Relaxed crystal structures

Ta4NiSi (P4/mcc), relaxed in r2SCAN+rVV10:
{"group": "P4/mcc", "cell": {"a": 6.198, "c": 4.887}, "sites": [["Ta", "8m", 0.1541, 0.3347, 0], ["Ni", "2a", 0, 0, 0.25], ["Si", "2c", 0.5, 0.5, 0.25]]}

TaNiGa (F-43m), relaxed in r2SCAN+rVV10:
{"group": "F-43m", "cell": {"a": 5.683}, "sites": [["Ta", "4a", 0, 0, 0], ["Ga", "4b", 0.5, 0.5, 0.5], ["Ni", "4c", 0.25, 0.25, 0.25]]}

TaNiGa (Cmcm), no spin, relaxed in r2SCAN+rVV10:
{"group": "Cmcm", "cell": {"a": 4.841, "b": 8.507, "c": 7.935}, "sites": [["Ta", "8f", 0, 0.3347, 0.0632], ["Ga", "4a", 0, 0, 0], ["Ga", "4c", 0, 0.8187, 0.25], ["Ni", "8g", 0.2531, 0.0818, 0.25]]}

Ta5NiGa3 (P63/mcm), relaxed in r2SCAN+rVV10:
{"group": "P6_3/mcm", "cell": {"a": 7.848, "c": 5.325}, "sites": [["Ta", "4d", "1/3", "2/3", 0], ["Ta", "6g", 0.2707, 0, 0.25], ["Ga", "6g", 0.6132, 0, 0.25], ["Ni", "2b", 0, 0, 0]]}

TaNi6Al (P63/mmc), relaxed in r2SCAN+rVV10:
{"group": "P6_3/mmc", "cell": {"a": 5.045, "c": 8.273}, "sites": [["Al", "2a", 0, 0, 0], ["Ta", "2c", "1/3", "2/3", 0.25], ["Ni", "6g", 0.5, 0, 0], ["Ni", "6h", 0.8293, 0.6586, 0.25]]}

TaNi6Al (P63/mmc), no spin, relaxed in r2SCAN+rVV10:
{"group": "P6_3/mmc", "cell": {"a": 5.056, "c": 8.198}, "sites": [["Ta", "2a", 0, 0, 0], ["Al", "2c", "1/3", "2/3", 0.25], ["Ni", "6g", 0.5, 0, 0], ["Ni", "6h", 0.8265, 0.653, 0.25]]}

TaNi2Be (Fm-3m), relaxed in r2SCAN+rVV10:
{"group": "Fm-3m", "cell": {"a": 5.737}, "sites": [["Ta", "4a", 0, 0, 0], ["Be", "4b", 0.5, 0.5, 0.5], ["Ni", "8c", 0.25, 0.25, 0.25]]}

Ta4Ni5Ge5 (I-4), relaxed in r2SCAN+rVV10:
{"group": "I-4", "cell": {"a": 8.905, "c": 5.658}, "sites": [["Ta", "8g", 0.2015, 0.4003, -0.0007], ["Ge", "2b", 0, 0, 0.5], ["Ge", "8g", 0.2121, 0.4057, 0.4985], ["Ni", "2c", 0, 0.5, 0.25], ["Ni", "8g", 0.2071, 0.8965, 0.2593]]}

Ta3Ni4Ga5 (P-43m), relaxed in r2SCAN+rVV10:
{"group": "P-43m", "cell": {"a": 5.689}, "sites": [["Ga", "1a", 0, 0, 0], ["Ta", "3c", 0, 0.5, 0.5], ["Ga", "1b", 0.5, 0.5, 0.5], ["Ga", "3d", 0.5, 0, 0], ["Ni", "4e", 0.2518, 0.2518, 0.2518]]}

Ta3Ni5Ga6 (P3m1), no spin, relaxed in r2SCAN+rVV10:
{"group": "P3m1", "cell": {"a": 4.021, "c": 14.711}, "sites": [["Ta", "1a", 0, 0, 0], ["Ni", "1b", "1/3", "2/3", 0.0539], ["Ga", "1c", "2/3", "1/3", 0.1109], ["Ta", "1b", "1/3", "2/3", 0.2225], ["Ni", "1c", "2/3", "1/3", 0.2773], ["Ga", "1a", 0, 0, 0.3338], ["Ta", "1c", "2/3", "1/3", 0.445], ["Ni", "1a", 0, 0, 0.4995], ["Ga", "1b", "1/3", "2/3", 0.5575], ["Ga", "1a", 0, 0, 0.6583], ["Ni", "1b", "1/3", "2/3", 0.7279], ["Ga", "1c", "2/3", "1/3", 0.7789], ["Ni", "1a", 0, 0, 0.8282], ["Ga", "1b", "1/3", "2/3", 0.8899]]}
